Relaxed structures from a DFT study of interstitial H in amorphous InGaZnO4 of low density (5.53 g/cm³)

They can include metastable forms and reference structures, such as a clean host or a free molecule. Learned potentials proposed many of the starting structures, and made any amorphous part.

A periodic cell (Ga24HIn24O96Zn24, charge -1), relaxed in r2SCAN:
169
Lattice="12.9385 0 0 0 12.9385 0 0 0 12.9385" pbc="T T T"
O 9.15 11.646 0.042
O 10.437 4.247 0.076
O 0.984 8.067 0.301
Ga 7.36 11.189 0.331
O 3.931 9.963 0.438
Ga 3.063 0.479 0.601
O 9.733 7.218 0.579
O 5.642 2.241 0.788
O 1.273 0.048 0.944
O 7.418 5.15 0.88
O 2.171 5.283 0.9
Ga 9.412 0.378 0.958
Zn 0.697 1.855 0.97
O 2.8 2.327 1.166
O 5.52 7.615 1.314
O 11.258 0.089 1.407
O 12.814 3.475 1.365
In 12.779 11.456 1.412
In 4.022 6.148 1.556
Zn 10.796 8.29 1.587
O 4.303 12.633 1.641
Zn 6.318 3.826 1.709
O 1.658 10.22 1.693
O 7.703 12.912 1.792
O 6.835 10.389 1.947
In 10.829 3.548 2.004
Ga 0.856 4.853 2.124
In 8.591 6.304 2.138
O 11.883 9.603 2.194
In 1.043 8.22 2.398
In 3.627 10.784 2.381
In 5.866 0.848 2.515
O 9.734 1.866 2.577
O 12.856 6.387 2.562
Ga 6.256 8.782 2.595
Ga 3.242 3.125 2.826
O 4.624 4.427 2.76
O 2.892 7.31 2.878
O 9.207 4.52 3
Zn 11.015 0.303 3.334
O 6.881 2.691 3.285
O 10.254 7.24 3.306
Zn 7.723 11.615 3.339
O 7.401 7.533 3.374
O 1.73 3.933 3.504
O 4.255 1.843 3.688
Ga 8.661 2.904 3.744
O 4.829 9.436 3.695
O 12.57 11.734 3.702
O 11.787 4.229 3.795
Ga 11.563 6.066 3.904
Ga 12.096 9.985 4.036
O 3.411 11.74 4.244
O 0.579 8.856 4.314
O 6.198 12.58 4.273
Zn 3.898 7.733 4.389
Zn 9.132 8.453 4.424
O 9.609 12.469 4.44
O 8.093 10.111 4.51
O 1.532 1.19 4.604
Ga 3.262 0.575 4.652
In 0.237 2.904 4.713
In 5.588 3.589 4.737
O 11.777 1.321 4.905
Zn 4.998 10.892 5.101
O 10.752 9.714 5.238
Zn 6.991 6.715 5.268
O 7.13 4.806 5.392
O 9.04 2.582 5.498
In 0.223 12.685 5.538
O 12.061 6.481 5.614
Ga 9.247 11.045 5.583
O 3.788 3.825 5.692
O 5.158 7.094 5.666
Zn 0.689 7.652 5.801
O 8.62 7.41 5.972
O 2.529 7 6.137
In 10.062 0.876 6.156
In 6.318 0.325 6.263
Zn 2.612 5.124 6.303
O 3.94 0.823 6.376
O 6.173 2.395 6.494
O 12.92 3.874 6.556
O 1.597 11.483 6.603
O 8.324 12.642 6.721
O 11.45 11.96 6.796
In 8.099 3.79 6.944
O 5.542 11.396 6.878
Ga 11.773 5.308 6.989
Ga 4.135 7.447 7.139
O 0.249 8.798 7.282
O 4.006 9.264 7.302
O 9.181 10.173 7.309
O 0.626 0.918 7.447
In 11.413 9.882 7.378
In 4.197 2.769 7.462
Ga 8.818 8.297 7.498
O 10.153 4.756 7.633
In 2.556 0.024 7.75
In 2.001 9.873 7.805
Zn 12.546 2.534 7.88
O 10.883 1.486 8.043
O 2.577 4.295 8.062
O 10.533 8.076 8.229
Zn 8.211 11.537 8.308
O 12.794 5.94 8.414
Ga 4.968 10.464 8.492
O 8.083 2.452 8.615
O 7.44 8.029 8.646
In 12.217 12.713 8.707
O 7.737 5.039 8.769
O 4.494 6.679 8.805
O 3.271 11.326 8.933
O 3.232 1.566 8.966
O 5.257 3.808 8.998
Zn 0.215 7.723 9.007
Ga 1.139 4.837 9.073
Zn 6.455 6.437 9.227
O 2.038 8.335 9.2
O 12.431 10.667 9.176
O 6.658 10.878 9.3
Ga 9.532 5.037 9.371
H 5.214 12.861 9.531
O 0.268 3.288 9.65
In 9.56 1.494 9.735
Ga 6.867 3.312 9.732
Zn 3.762 4.669 9.828
O 8.423 12.64 9.93
Ga 3.579 7.882 10.027
O 0.934 0.001 10.133
Ga 10.443 8.171 10.086
O 4.877 9.218 10.105
O 2.179 5.708 10.333
O 10.112 3.51 10.395
In 7.344 9.156 10.36
Ga 6.58 12.606 10.356
O 10.972 0.076 10.467
Zn 4.487 1.522 10.519
In 1.717 1.914 10.538
O 9.898 6.442 10.521
O 9.438 9.657 10.474
O 12.206 8.352 10.647
O 6.383 1.721 10.701
Zn 2.551 11.82 10.713
Ga 12.817 10.091 10.919
O 3.33 3.139 11.119
O 6.367 7.045 11.19
Zn 9.819 11.499 11.191
O 7.337 4.211 11.305
O 1.672 10.258 11.376
In 11.947 3.618 11.525
Zn 12.491 0.052 11.719
O 3.224 0.434 11.7
O 12.534 5.562 11.809
O 3.296 7.72 11.883
O 0.091 1.915 12.01
Zn 8.848 3.528 12.248
In 1.479 6.364 12.161
O 6.427 12.39 12.18
Ga 6.502 5.565 12.257
Zn 10.759 6.156 12.326
O 7.02 9.61 12.303
O 12.135 11.155 12.273
In 5.213 8.626 12.402
Zn 6.92 1.33 12.583
O 8.873 1.62 12.575
O 4.812 5.085 12.833
Zn 4.073 3.298 12.866
Ga 2.264 9.372 12.862

A periodic cell (Ga24HIn24O96Zn24, charge -1), relaxed in HSE06:
169
Lattice="12.9385 0 0 0 12.9385 0 0 0 12.9385" pbc="T T T"
O 9.13 11.638 0.029
O 10.449 4.23 0.069
O 1.018 8.046 0.308
Ga 7.351 11.163 0.313
O 3.932 9.932 0.447
Ga 3.052 0.47 0.606
O 9.753 7.2 0.597
O 5.641 2.228 0.804
O 7.406 5.156 0.896
O 2.172 5.281 0.911
O 1.263 0.051 0.951
Ga 9.397 0.355 0.961
Zn 0.715 1.873 0.952
O 2.8 2.317 1.18
O 5.502 7.601 1.321
O 11.227 0.055 1.422
O 12.809 3.472 1.392
In 12.776 11.458 1.412
In 4.023 6.125 1.579
Zn 10.805 8.284 1.609
O 4.298 12.624 1.636
Zn 6.31 3.819 1.72
O 1.659 10.214 1.687
O 7.698 12.909 1.806
O 6.857 10.361 1.928
In 10.826 3.554 2.004
Ga 0.856 4.848 2.133
In 8.598 6.3 2.134
O 11.886 9.616 2.194
In 1.069 8.212 2.396
In 3.617 10.783 2.371
In 5.858 0.844 2.517
O 9.751 1.881 2.595
O 12.875 6.389 2.574
Ga 6.253 8.77 2.583
Ga 3.242 3.117 2.84
O 4.619 4.415 2.777
O 2.902 7.297 2.882
O 9.206 4.521 2.991
Zn 11.019 0.307 3.342
O 6.883 2.687 3.301
O 10.261 7.232 3.313
Zn 7.705 11.596 3.328
O 7.407 7.527 3.359
O 1.726 3.918 3.509
O 4.247 1.83 3.691
Ga 8.667 2.909 3.746
O 4.829 9.447 3.673
O 12.585 11.737 3.712
O 11.789 4.237 3.787
Ga 11.579 6.07 3.907
Ga 12.12 9.988 4.029
O 3.402 11.747 4.226
O 0.589 8.846 4.299
O 6.192 12.578 4.267
Zn 3.902 7.756 4.388
Zn 9.136 8.443 4.428
O 8.133 10.118 4.494
O 9.629 12.481 4.466
O 1.52 1.196 4.626
Ga 3.245 0.575 4.657
In 0.223 2.907 4.713
In 5.601 3.568 4.753
O 11.779 1.325 4.917
Zn 4.982 10.91 5.089
O 10.782 9.718 5.238
Zn 6.991 6.708 5.263
O 7.117 4.8 5.423
O 9.039 2.599 5.504
In 0.215 12.689 5.546
O 12.074 6.472 5.617
Ga 9.289 11.038 5.567
O 3.82 3.829 5.71
O 5.166 7.126 5.664
Zn 0.693 7.659 5.804
O 8.604 7.431 5.982
In 10.054 0.888 6.147
O 2.542 7.005 6.141
In 6.327 0.319 6.247
Zn 2.644 5.13 6.317
O 3.917 0.826 6.377
O 6.165 2.37 6.495
O 12.897 3.864 6.551
O 1.591 11.491 6.606
O 8.319 12.674 6.719
O 11.459 11.955 6.803
O 5.535 11.414 6.868
In 8.108 3.8 6.953
Ga 11.776 5.308 6.994
Ga 4.143 7.469 7.132
O 0.257 8.817 7.28
O 4.003 9.283 7.289
O 9.188 10.189 7.293
In 11.424 9.89 7.379
O 0.619 0.904 7.462
In 4.204 2.755 7.463
Ga 8.819 8.321 7.499
O 10.153 4.771 7.641
In 2.549 0.029 7.744
In 2.011 9.879 7.789
Zn 12.551 2.526 7.878
O 10.881 1.478 8.026
O 2.572 4.292 8.065
O 10.53 8.108 8.229
Zn 8.204 11.553 8.283
O 12.807 5.947 8.405
Ga 4.961 10.487 8.482
O 8.087 2.477 8.622
O 7.463 8.037 8.665
In 12.213 12.709 8.706
O 7.735 5.043 8.776
O 4.499 6.697 8.789
O 3.262 11.337 8.923
O 3.221 1.565 8.96
O 5.25 3.788 9.002
Zn 0.222 7.737 9.007
Ga 1.138 4.84 9.074
Zn 6.46 6.453 9.238
O 2.05 8.349 9.182
O 12.407 10.678 9.187
O 6.654 10.901 9.283
Ga 9.526 5.037 9.375
H 5.207 12.857 9.526
O 0.273 3.289 9.647
In 9.567 1.498 9.696
Ga 6.861 3.311 9.742
Zn 3.748 4.644 9.826
O 8.421 12.661 9.912
Ga 3.592 7.9 10.007
O 0.923 0.012 10.136
Ga 10.431 8.185 10.083
O 4.893 9.227 10.075
O 2.173 5.695 10.341
In 7.319 9.188 10.344
O 10.12 3.503 10.388
Ga 6.586 12.62 10.35
O 10.964 0.09 10.452
Zn 4.475 1.506 10.517
In 1.712 1.913 10.53
O 9.914 6.446 10.51
O 9.415 9.659 10.474
O 12.193 8.369 10.639
O 6.374 1.717 10.703
Zn 2.535 11.82 10.706
Ga 12.809 10.101 10.922
O 3.32 3.121 11.126
O 6.341 7.021 11.205
Zn 9.793 11.515 11.172
O 7.34 4.202 11.313
O 1.665 10.255 11.378
In 11.95 3.625 11.513
Zn 12.482 0.065 11.708
O 3.213 0.427 11.709
O 12.549 5.551 11.823
O 3.301 7.726 11.852
O 0.091 1.933 12.002
Zn 8.863 3.504 12.239
In 1.494 6.347 12.167
O 6.434 12.374 12.168
Ga 6.497 5.547 12.27
Zn 10.757 6.144 12.317
O 6.992 9.593 12.285
O 12.149 11.168 12.278
In 5.207 8.591 12.409
Zn 6.91 1.313 12.589
O 8.856 1.613 12.611
Zn 4.063 3.287 12.874
O 4.815 5.065 12.866
Ga 2.269 9.366 12.854

A periodic cell (Ga24HIn24O96Zn24, charge +1), relaxed in r2SCAN:
169
Lattice="12.9385 0 0 0 12.9385 0 0 0 12.9385" pbc="T T T"
O 4.823 5.042 0.012
O 10.441 4.253 0.07
O 9.154 11.628 0.07
O 1.061 8.095 0.287
Ga 7.359 11.186 0.395
O 4.027 9.909 0.465
Ga 3.083 0.522 0.608
O 9.697 7.237 0.568
O 5.619 2.211 0.729
O 1.27 0.031 0.845
O 7.466 5.069 0.806
O 2.196 5.207 0.811
Ga 9.413 0.388 0.946
Zn 0.652 1.82 0.973
O 2.753 2.335 1.221
O 11.278 0.082 1.383
O 12.815 3.464 1.354
O 5.559 7.568 1.419
In 12.805 11.444 1.399
Zn 6.196 3.836 1.612
In 4.034 6.143 1.625
Zn 10.778 8.289 1.586
O 1.729 10.235 1.708
O 4.284 12.641 1.672
O 7.73 12.864 1.825
In 10.832 3.553 1.998
O 6.711 10.38 1.983
Ga 0.866 4.841 2.097
In 8.559 6.284 2.108
O 11.921 9.581 2.168
In 5.898 0.917 2.381
In 1.026 8.238 2.382
In 3.736 10.745 2.391
O 9.725 1.854 2.525
O 12.86 6.376 2.504
Ga 6.244 8.757 2.72
O 4.607 4.416 2.807
Ga 3.244 3.099 2.895
O 2.808 7.206 2.885
O 9.218 4.528 2.993
O 6.873 2.714 3.239
Zn 11.023 0.289 3.314
O 10.256 7.232 3.281
Zn 7.779 11.57 3.304
O 7.42 7.5 3.418
O 1.726 3.944 3.509
O 4.287 1.807 3.69
Ga 8.65 2.905 3.696
O 12.578 11.725 3.688
O 11.793 4.221 3.78
O 4.742 9.315 3.772
Ga 11.569 6.058 3.864
Ga 12.097 9.977 4.023
H 5.369 12.187 4.203
O 6.237 12.681 4.234
O 0.593 8.867 4.305
O 3.745 11.76 4.284
Zn 3.82 7.561 4.402
Zn 9.141 8.403 4.431
O 9.62 12.457 4.443
O 8.111 10.09 4.469
O 1.563 1.154 4.577
Ga 3.289 0.573 4.686
In 0.235 2.889 4.683
In 5.614 3.552 4.746
O 11.791 1.302 4.891
O 10.753 9.705 5.23
Zn 6.972 6.699 5.31
O 9.053 2.58 5.449
O 7.121 4.795 5.435
Zn 4.511 10.391 5.516
In 0.234 12.674 5.531
O 12.053 6.485 5.576
Ga 9.249 11.019 5.565
O 3.786 3.764 5.681
O 5.137 7.099 5.698
Zn 0.694 7.638 5.772
O 8.598 7.419 6.006
In 10.051 0.877 6.132
O 2.502 6.916 6.103
In 6.273 0.276 6.337
Zn 2.536 5.024 6.257
O 3.986 0.795 6.402
O 6.196 2.358 6.514
O 0.028 3.892 6.522
O 1.711 11.511 6.528
O 8.293 12.65 6.702
O 11.492 11.936 6.812
In 8.164 3.787 6.925
Ga 11.782 5.313 6.948
O 5.532 11.324 6.897
Ga 4.048 7.448 7.127
O 3.884 9.312 7.152
O 0.253 8.769 7.255
O 9.172 10.203 7.309
O 0.65 0.928 7.432
In 11.431 9.864 7.353
In 4.228 2.765 7.472
Ga 8.817 8.328 7.511
O 10.161 4.756 7.613
In 2.561 0.058 7.775
Zn 12.545 2.547 7.833
In 1.865 9.974 7.898
O 10.905 1.478 8.004
O 2.578 4.288 8.064
O 10.532 8.111 8.235
Zn 8.283 11.6 8.322
O 12.781 5.945 8.386
Ga 4.929 10.505 8.505
O 8.155 2.433 8.601
O 7.441 8.115 8.68
In 12.257 12.715 8.7
O 7.744 5.03 8.828
O 4.494 6.701 8.785
O 3.319 1.551 8.998
O 5.249 3.78 9.036
Zn 0.249 7.708 8.989
O 3.295 11.379 8.969
Ga 1.124 4.845 9.055
O 12.697 10.661 9.098
Zn 6.489 6.492 9.233
O 2.079 8.373 9.188
Ga 9.571 5.055 9.36
O 6.564 11.186 9.358
O 0.235 3.304 9.612
Ga 6.897 3.285 9.643
In 9.667 1.523 9.748
Zn 3.762 4.782 9.722
O 4.979 9.229 9.936
Ga 3.63 7.931 10.012
O 8.621 12.613 9.957
O 0.997 0.019 10.107
Ga 10.448 8.194 10.096
O 2.149 5.767 10.294
In 7.328 9.319 10.325
O 6.301 1.47 10.444
O 10.126 3.54 10.404
O 11.09 0.102 10.47
In 1.699 1.953 10.46
O 9.911 6.461 10.514
O 9.456 9.702 10.464
Ga 6.867 12.616 10.522
O 12.234 8.382 10.611
Zn 4.451 1.745 10.667
Zn 2.595 11.886 10.761
Ga 12.909 10.091 10.892
O 3.23 3.262 11.074
O 6.33 6.955 11.211
O 7.199 3.949 11.35
Zn 10.012 11.464 11.297
O 1.743 10.301 11.408
In 11.964 3.643 11.538
Zn 12.601 0.063 11.729
O 3.269 0.507 11.714
O 12.528 5.593 11.827
O 3.378 7.749 11.847
O 0.137 1.953 11.988
In 1.465 6.42 12.116
Ga 6.474 5.438 12.214
O 12.129 11.143 12.211
Zn 8.845 3.546 12.279
Zn 10.741 6.17 12.336
O 7.004 9.643 12.285
O 6.447 12.432 12.269
Zn 6.896 1.45 12.508
O 8.852 1.599 12.519
In 5.303 8.505 12.497
Zn 3.46 3.678 12.896
Ga 2.346 9.402 12.882

A periodic cell (Ga24HIn24O96Zn24, charge +1), relaxed in HSE06:
169
Lattice="12.9385 0 0 0 12.9385 0 0 0 12.9385" pbc="T T T"
O 4.812 5.024 0.031
O 10.444 4.235 0.064
O 9.142 11.615 0.066
O 1.093 8.076 0.29
Ga 7.359 11.153 0.374
O 4.033 9.879 0.486
Ga 3.081 0.514 0.609
O 9.709 7.22 0.589
O 5.638 2.192 0.759
O 7.44 5.081 0.835
O 2.187 5.203 0.817
O 1.267 0.03 0.854
Ga 9.402 0.362 0.959
Zn 0.672 1.832 0.954
O 2.757 2.328 1.223
O 11.255 0.047 1.401
O 12.807 3.457 1.368
O 5.54 7.547 1.425
In 12.804 11.445 1.393
Zn 6.195 3.821 1.634
In 4.033 6.116 1.642
Zn 10.782 8.284 1.607
O 1.728 10.227 1.701
O 4.282 12.631 1.669
O 7.726 12.857 1.842
In 10.828 3.552 1.994
O 6.752 10.339 1.963
Ga 0.859 4.829 2.106
In 8.564 6.278 2.108
O 11.93 9.59 2.165
In 5.895 0.907 2.395
In 1.049 8.228 2.375
In 3.713 10.746 2.385
O 9.74 1.862 2.544
O 12.878 6.377 2.513
Ga 6.237 8.739 2.706
O 4.602 4.402 2.821
Ga 3.245 3.089 2.897
O 2.82 7.197 2.882
O 9.219 4.524 2.983
Zn 11.032 0.287 3.325
O 6.876 2.703 3.268
O 10.263 7.222 3.289
Zn 7.754 11.541 3.294
O 7.422 7.491 3.406
O 1.721 3.921 3.507
O 4.276 1.795 3.694
Ga 8.658 2.906 3.7
O 4.743 9.329 3.749
O 12.597 11.725 3.697
O 11.803 4.227 3.762
Ga 11.585 6.06 3.864
Ga 12.127 9.977 4.013
H 5.339 12.193 4.197
O 6.214 12.664 4.229
O 0.608 8.854 4.287
O 3.731 11.765 4.273
Zn 3.818 7.585 4.402
Zn 9.14 8.387 4.434
O 8.152 10.092 4.46
O 9.643 12.466 4.474
O 1.553 1.16 4.605
Ga 3.275 0.572 4.693
In 0.222 2.892 4.686
In 5.627 3.534 4.765
O 11.794 1.306 4.902
O 10.79 9.706 5.228
Zn 6.972 6.694 5.312
O 9.056 2.603 5.457
O 7.105 4.79 5.471
Zn 4.507 10.404 5.505
Ga 9.302 11.005 5.544
In 0.225 12.678 5.539
O 12.064 6.471 5.576
O 3.817 3.768 5.703
O 5.144 7.135 5.698
Zn 0.696 7.641 5.772
O 8.583 7.439 6.019
In 10.037 0.892 6.122
O 2.519 6.928 6.101
In 6.274 0.273 6.32
Zn 2.586 5.043 6.271
O 3.972 0.793 6.405
O 6.183 2.337 6.517
O 12.929 3.877 6.518
O 1.699 11.52 6.535
O 8.28 12.697 6.705
O 11.506 11.925 6.821
In 8.176 3.799 6.936
O 5.531 11.336 6.886
Ga 11.78 5.311 6.953
Ga 4.057 7.474 7.123
O 3.873 9.332 7.136
O 0.262 8.781 7.25
In 11.447 9.869 7.349
O 9.179 10.225 7.29
O 0.642 0.916 7.45
In 4.236 2.753 7.476
Ga 8.818 8.358 7.511
O 10.155 4.774 7.622
In 2.552 0.065 7.767
Zn 12.545 2.537 7.834
In 1.868 9.982 7.888
O 10.9 1.467 7.984
O 2.571 4.294 8.065
O 10.529 8.148 8.235
Zn 8.279 11.625 8.296
O 12.792 5.952 8.376
Ga 4.922 10.53 8.486
O 8.154 2.462 8.609
O 7.468 8.126 8.701
In 12.258 12.705 8.697
O 7.739 5.037 8.84
O 4.493 6.719 8.775
O 3.302 1.555 8.988
O 5.239 3.759 9.048
Zn 0.254 7.721 8.988
O 3.288 11.393 8.955
Ga 1.12 4.849 9.056
O 12.704 10.666 9.1
O 2.087 8.392 9.178
Zn 6.497 6.515 9.254
O 6.563 11.213 9.344
Ga 9.561 5.055 9.367
O 0.236 3.309 9.61
In 9.674 1.525 9.705
Ga 6.894 3.297 9.655
Zn 3.751 4.782 9.712
O 4.992 9.243 9.887
O 8.621 12.637 9.94
Ga 3.641 7.958 9.995
O 0.99 0.032 10.113
Ga 10.439 8.21 10.091
O 2.136 5.766 10.302
In 7.312 9.362 10.305
O 11.085 0.109 10.445
In 1.688 1.957 10.45
O 10.133 3.529 10.395
O 6.295 1.476 10.46
O 9.923 6.468 10.502
O 9.439 9.709 10.463
Ga 6.875 12.634 10.511
O 12.223 8.399 10.603
Zn 4.436 1.743 10.653
Zn 2.586 11.892 10.753
Ga 12.912 10.099 10.892
O 3.206 3.255 11.071
O 6.298 6.928 11.23
Zn 10.005 11.472 11.291
O 7.211 3.955 11.358
O 1.741 10.306 11.418
In 11.962 3.647 11.53
Zn 12.589 0.074 11.713
O 3.271 0.502 11.72
O 12.53 5.582 11.839
O 3.387 7.772 11.821
O 0.131 1.968 11.979
In 1.462 6.406 12.12
Ga 6.464 5.42 12.236
O 12.134 11.154 12.207
Zn 8.858 3.506 12.266
Zn 10.726 6.156 12.327
O 6.979 9.622 12.261
O 6.462 12.406 12.252
Zn 6.892 1.415 12.526
In 5.303 8.475 12.511
O 8.841 1.582 12.558
Zn 3.43 3.683 12.89
Ga 2.36 9.39 12.871

A periodic cell (Ga24HIn24O96Zn24, charge +1), relaxed in r2SCAN:
169
Lattice="12.9385 0 0 0 12.9385 0 0 0 12.9385" pbc="T T T"
O 9.206 11.635 0.013
O 10.405 4.218 0.083
O 4.84 5.018 0.072
O 0.997 8.08 0.293
Ga 7.431 11.178 0.361
O 3.968 9.9 0.474
Ga 3.077 0.553 0.615
O 9.684 7.201 0.581
O 5.599 2.117 0.757
O 7.488 4.989 0.797
O 2.194 5.236 0.846
O 1.273 0.023 0.872
Ga 9.423 0.396 0.881
Zn 0.596 1.78 1.006
O 2.732 2.351 1.233
O 11.297 0.131 1.338
O 5.589 7.58 1.344
O 12.799 3.453 1.355
In 12.775 11.441 1.385
Zn 6.145 3.772 1.577
In 4.042 6.183 1.647
Zn 10.746 8.282 1.594
O 4.271 12.617 1.637
O 1.653 10.22 1.679
O 7.74 12.88 1.729
In 10.823 3.555 2.024
O 6.991 10.332 1.958
Ga 0.854 4.819 2.109
In 8.557 6.234 2.114
O 11.869 9.591 2.171
In 1.026 8.224 2.387
In 3.598 10.784 2.381
In 5.872 0.827 2.451
O 9.706 1.85 2.503
O 12.882 6.371 2.531
Ga 6.321 8.769 2.606
O 4.589 4.418 2.81
Ga 3.226 3.087 2.916
O 2.893 7.346 2.904
O 9.2 4.492 3.044
O 6.828 2.688 3.242
Zn 11.007 0.298 3.274
O 10.249 7.216 3.291
Zn 7.893 11.607 3.289
O 7.429 7.486 3.385
O 1.718 3.952 3.522
O 4.259 1.799 3.727
Ga 8.605 2.854 3.679
O 4.892 9.459 3.671
O 12.56 11.733 3.673
O 11.792 4.237 3.793
Ga 11.582 6.075 3.883
Ga 12.089 9.982 4.012
O 6.335 12.593 4.198
O 0.587 8.874 4.3
O 3.478 11.739 4.26
Zn 3.921 7.805 4.405
Zn 9.121 8.413 4.425
O 9.612 12.414 4.371
O 1.511 1.188 4.556
O 8.075 10.09 4.555
Ga 3.235 0.559 4.693
In 0.237 2.92 4.734
In 5.591 3.626 4.711
O 11.762 1.328 4.845
Zn 5.214 11.002 4.908
O 10.766 9.689 5.236
Zn 7.013 6.703 5.271
O 7.15 4.8 5.409
O 8.833 2.379 5.456
In 0.223 12.688 5.502
O 12.084 6.505 5.591
Ga 9.303 11.002 5.572
O 3.785 3.825 5.684
O 5.194 7.141 5.669
Zn 0.713 7.663 5.78
In 6.73 0.532 6.038
O 8.64 7.378 5.997
In 10.138 0.855 6.128
O 2.588 7.092 6.166
Zn 2.722 5.209 6.3
O 3.781 0.777 6.458
O 6.13 2.421 6.48
O 12.846 3.876 6.563
O 1.582 11.53 6.652
O 8.456 12.576 6.717
O 5.522 11.737 6.764
O 11.446 11.947 6.755
H 4.72 12.316 6.782
In 8.151 3.793 6.922
Ga 11.752 5.346 6.965
Ga 4.211 7.516 7.155
O 0.301 8.819 7.268
O 9.193 10.141 7.323
O 0.528 0.964 7.407
In 4.159 2.707 7.433
O 4.138 9.352 7.35
In 11.442 9.859 7.371
Ga 8.839 8.275 7.511
O 10.123 4.758 7.604
In 2.061 9.896 7.748
In 2.385 0.086 7.897
Zn 12.457 2.572 7.902
O 10.834 1.481 8.045
O 2.557 4.327 8.034
O 10.561 8.048 8.215
Zn 8.302 11.514 8.326
O 12.764 5.968 8.399
O 8.099 2.393 8.574
O 7.431 8.084 8.665
Ga 4.889 10.387 8.74
In 12.17 12.716 8.686
O 7.723 4.994 8.822
O 4.524 6.676 8.802
O 3.244 1.59 9.03
O 5.207 3.716 9.006
Ga 1.109 4.857 9.041
Zn 0.303 7.731 8.97
O 3.328 11.396 8.999
O 2.109 8.411 9.181
O 12.394 10.677 9.172
Zn 6.496 6.449 9.262
O 6.543 11.071 9.306
Ga 9.545 5.029 9.366
Ga 6.851 3.241 9.634
O 0.231 3.326 9.645
Zn 3.738 4.735 9.7
In 9.582 1.504 9.796
O 8.572 12.553 9.928
O 0.984 0.009 10.034
Ga 3.569 7.808 10.061
Ga 10.511 8.139 10.072
O 4.923 9.143 10.177
O 2.151 5.813 10.27
O 6.263 1.417 10.432
O 10.098 3.524 10.395
In 7.42 9.19 10.377
O 11.042 0.123 10.488
In 1.671 1.954 10.512
O 9.899 6.436 10.514
O 9.505 9.636 10.469
Ga 6.814 12.557 10.469
O 12.28 8.328 10.617
Zn 4.424 1.759 10.662
Zn 2.559 11.875 10.786
Ga 12.866 10.075 10.884
O 3.207 3.288 11.099
O 6.364 6.938 11.22
Zn 10.038 11.426 11.247
O 7.15 3.933 11.331
O 1.705 10.282 11.39
In 11.918 3.61 11.547
Zn 12.555 0.051 11.722
O 3.212 0.528 11.71
O 12.506 5.552 11.848
O 3.317 7.681 11.906
O 0.105 1.923 12
In 1.426 6.401 12.128
Ga 6.468 5.428 12.231
O 12.121 11.139 12.214
O 6.432 12.349 12.218
Zn 8.768 3.542 12.329
Zn 10.718 6.137 12.344
O 7.032 9.616 12.287
O 8.829 1.582 12.433
In 5.257 8.561 12.434
Zn 6.867 1.342 12.538
Zn 3.419 3.711 12.921
Ga 2.295 9.371 12.87
